Relaxed point defects in TiC2O6 (P21/c)

Each is one defect in a periodic cell, named by the atoms that it adds and removes. Nearby atoms may have rearranged, and its site needn't be the most stable one. Unless it was free, the lattice is the bulk crystal's, which may come from another functional.

One interstitial H atom (C16HO48Ti8, charge +1), loosely relaxed in r2SCAN:
73
Lattice="-7.5743 0 5.9981 1.8391 8.0425 5.4123 -1.8391 8.0425 -5.4123" pbc="T T T"
O -1.44 9.37 -4.011
O -2.139 5.317 -1.549
C -0.895 5.568 -1.526
O -2.886 10.682 -1.37
O -0.495 6.761 -1.273
O -5.118 6.699 -1.033
C -2.398 9.546 -0.998
O -1.141 9.436 -0.863
O -3.204 8.571 -0.797
O -5.827 9.396 -0.666
Ti -0.03 8.072 0.036
Ti -4.71 8.04 0.272
Ti -9.389 8.12 0.641
O -1.474 15.528 1.071
O -3.583 6.677 1.209
O -1.504 7.501 1.151
C -2.329 6.529 1.297
O -6.204 7.475 1.343
C -2.304 14.578 1.32
O 0.44 9.353 1.366
C -7.034 6.516 1.542
O -8.292 6.687 1.463
O -1.848 5.359 1.573
O -4.285 9.369 1.578
O -1.841 13.42 1.629
O 0.062 3.49 1.719
C -3.921 2.492 1.766
O -2.636 2.637 1.763
O -6.581 5.349 1.842
C -3.825 10.531 1.86
O -2.575 10.733 1.895
O 0.066 11.483 1.858
O -4.69 3.464 2.029
O -4.662 11.492 2.084
C -8.529 10.551 2.214
O -7.278 10.683 2.327
Ti -1.539 3.874 2.71
Ti -1.446 12.049 2.898
Ti -6.153 4.063 3.176
Ti -6.091 12.042 3.163
O -0.325 5.433 3.837
O -2.933 4.459 3.867
C 1.026 5.623 3.852
O -4.935 5.436 4.029
H -0.81 6.282 3.982
O -2.955 12.59 3.975
C -3.672 5.503 4.05
O -5.026 13.419 4.083
C -3.758 13.575 4.141
O -1.106 10.663 4.18
O -7.59 4.65 4.264
O -3.054 6.617 4.262
O -7.695 12.643 4.262
C -0.565 9.523 4.417
O -5.655 2.784 4.497
O -1.323 8.486 4.545
O 0.701 9.43 4.515
O -5.673 10.757 4.503
O -4.024 9.287 4.647
C -5.234 1.595 4.746
C -5.271 9.547 4.702
O -6.134 8.634 4.936
O -6.098 0.671 4.979
Ti -2.883 7.996 5.618
O -1.721 6.713 6.648
O -4.376 7.346 6.57
C -5.227 6.441 6.915
O -6.472 6.67 6.922
O -2.548 9.377 6.893
O -4.777 5.294 7.27
C -6.68 10.523 7.654
O -5.424 10.698 7.728
O -6.142 6.796 10.035

One interstitial H atom (C16HO48Ti8, charge -1), loosely relaxed in r2SCAN:
73
Lattice="-7.5743 0 5.9981 1.8391 8.0425 5.4123 -1.8391 8.0425 -5.4123" pbc="T T T"
O -1.446 9.412 -4.148
O -2.131 5.205 -1.472
O -0.475 6.707 -1.215
O -2.896 10.705 -1.239
C -0.801 5.359 -1.128
O -5.114 6.691 -0.961
O -1.135 9.411 -0.956
C -2.399 9.545 -0.991
O -3.193 8.558 -0.798
O -5.831 9.384 -0.682
H -0.637 5.008 -0.099
Ti -0.02 8.022 -0.058
Ti -4.72 8.066 0.307
O -1.498 7.541 1.142
O -1.473 15.561 1.066
O -3.585 6.76 1.305
O 0.412 9.359 1.315
C -2.277 14.589 1.322
C -2.327 6.599 1.375
O -6.215 7.555 1.395
C -7.004 6.538 1.513
O -8.265 6.695 1.477
O -4.282 9.423 1.556
O -1.795 13.442 1.607
O -6.487 5.375 1.659
O -1.874 5.433 1.707
C -3.795 2.538 1.81
O 0.058 3.496 1.796
C -3.798 10.592 1.839
O 0.063 11.481 1.832
O -2.528 2.706 1.883
O -2.562 10.769 1.905
O -4.616 3.489 1.968
O -4.654 11.546 2.03
C -8.542 10.566 2.156
O -7.283 10.723 2.218
Ti -1.458 4.026 2.904
Ti -1.346 12.132 2.948
Ti -6.191 4.053 3.046
Ti -6.111 12.072 3.139
O -0.284 5.326 3.875
C 0.973 5.516 3.872
O -2.969 12.594 3.949
O -2.949 4.518 3.999
O -7.549 4.646 4.027
O -5.004 5.39 4.009
C -3.755 5.515 4.146
O -5.024 13.444 4.063
O -1.095 10.644 4.173
O -7.617 12.6 4.245
C -3.755 13.575 4.151
O -5.708 2.687 4.362
O 0.69 9.361 4.419
C -0.58 9.501 4.4
O -5.667 10.733 4.418
O -3.255 6.659 4.457
O -1.359 8.495 4.608
C -5.251 1.537 4.661
C -5.231 9.555 4.705
O -3.979 9.358 4.771
O -6.079 0.571 4.887
O -6.077 8.61 4.897
Ti -2.846 8.023 5.736
O -1.703 6.714 6.712
O -4.358 7.485 6.81
O -6.443 6.689 6.916
C -5.19 6.52 6.986
O -2.392 9.386 6.971
O -4.729 5.345 7.244
O -5.436 10.723 7.53
C -6.7 10.518 7.563
O -6.142 6.698 10.092
Ti -5.722 8.052 11.373
